Relaxed surfaces of KTiO4H3 (R-3)

Miller indices refer to the conventional cell with roughly a = 6.3 Å, c = 21.3 Å. A slab's termination, or an adsorbate's site, needn't be the most stable one. Unless it was free, the lattice is the bulk crystal's, which may come from another functional.

A (0001) slab (12 H, 4 K, 16 O and 4 Ti atoms), relaxed in r2SCAN:
36
Lattice="6.2285 0 0 -3.1143 5.3941 0 0 0 28.9372" pbc="T T F"
K 0 0 8.126
O -1.125 2.269 8.834
O 1.712 3.286 8.834
O -0.587 5.234 8.834
H 2.7 0.589 9.458
H 4.368 2.043 9.458
H 2.275 2.761 9.458
Ti 0 3.596 9.479
O 3.114 1.798 10.581
O 0 3.596 11.201
H 0.844 2.598 12.246
H -1.287 3.364 12.246
H 0.443 4.826 12.246
Ti 3.114 1.798 12.303
O 3.696 0.141 12.927
O 1.388 2.123 12.927
O 4.259 3.131 12.927
K 0 0 14.011
K 0 3.596 14.927
O 1.97 0.465 16.01
O 4.841 1.473 16.01
O 2.532 3.456 16.01
Ti 3.114 1.798 16.634
H 1.287 0.232 16.691
H 5.384 0.998 16.691
H 2.672 4.164 16.691
O 0 0 17.736
O 3.114 1.798 18.356
Ti 0 0 19.458
H 3.954 0.835 19.479
H 1.86 1.553 19.479
H 3.529 3.007 19.479
O 4.516 0.311 20.103
O 1.125 1.327 20.103
O 3.701 3.756 20.103
K 0 3.596 20.811

A (10-11) slab (12 H, 4 K, 16 O and 4 Ti atoms), relaxed in r2SCAN:
36
Lattice="6.2285 0 0 -3.1143 7.4014 0 0 0 26.4693" pbc="T T F"
H 2.642 4.879 7.637
O 2.632 4.317 8.416
K 0.228 3.109 9.007
O 3.208 6.867 9.691
H 5.14 0.653 9.777
O 4.546 1.429 9.941
Ti 3.203 5.205 9.997
H 1.005 0.716 10.352
O -1.303 4.689 10.517
O 1.52 1.506 10.663
H -0.765 5.469 10.804
Ti 3.246 1.028 11.197
O 1.973 4.807 11.352
H 1.334 5.558 11.462
O 0.139 6.741 11.515
K 0.02 2.964 12.525
O 3.671 1.985 12.745
H -0.369 5.938 12.903
H 3.484 1.463 13.567
O -0.557 5.416 13.725
K 3.094 4.437 13.944
O 2.976 0.661 14.954
H 1.78 1.843 15.007
O 1.141 2.595 15.117
Ti -0.132 6.373 15.272
H 3.879 1.933 15.665
O 1.595 5.895 15.806
O 4.417 2.712 15.952
H 2.109 6.685 16.117
Ti -0.089 2.197 16.472
O -1.431 5.972 16.528
H -2.026 6.749 16.693
O -0.093 0.535 16.779
K 2.887 4.292 17.463
O 0.482 3.084 18.054
H 0.472 2.522 18.832

A (10-14) slab (18 H, 6 K, 24 O and 6 Ti atoms), relaxed in r2SCAN:
54
Lattice="6.2285 0 0 0 10.1624 0 0 0 26.6836" pbc="T T F"
H 2.731 1.134 7.996
H 2.122 5.195 8.149
O 1.545 5.986 8.072
H 4.18 5.404 8.421
O 4.712 6.227 8.417
O 3.187 3.894 8.688
O 2.792 0.99 8.946
Ti 0.142 6.157 9.231
K 3.098 8.184 9.196
Ti 3.192 2.667 9.823
O 0.456 7.865 9.967
K 0.161 0.492 10.086
O 0.139 4.905 10.429
H 5.399 3.448 10.494
O 4.863 2.638 10.678
H 1.265 3.738 10.838
H 0.311 7.853 10.946
O 1.862 2.99 11.11
O 4.201 9.446 11.508
H 4.858 8.786 11.844
H 5.85 4.986 11.979
O 1.334 10.116 12.439
O 6.135 7.861 12.569
H 0.795 9.297 12.589
O 5.652 4.997 12.96
Ti 3.116 9.913 12.962
K 0.005 2.271 13.24
K 3.109 4.074 13.443
O 3.69 1.348 13.724
Ti 6.227 6.594 13.722
H 2.319 7.21 14.095
O 3.208 8.646 14.115
O 1.78 6.391 14.245
H 3.493 1.359 14.705
H 4.485 7.721 14.84
O 5.141 7.062 15.176
O 1.252 3.355 15.574
H 2.804 8.655 15.737
H 1.85 2.607 15.845
O 4.479 3.707 16.006
H 3.944 2.897 16.19
O 2.975 1.44 16.255
K 2.954 5.853 16.597
O 2.659 8.642 16.716
Ti 6.151 3.678 16.86
Ti 2.973 0.188 17.452
K 0.016 8.323 17.488
O 0.322 5.354 17.737
O 6.156 2.451 17.996
O 4.631 0.118 18.266
H 5.163 0.941 18.263
H 0.992 1.15 18.534
O 1.569 0.359 18.612
H 0.383 5.211 18.688
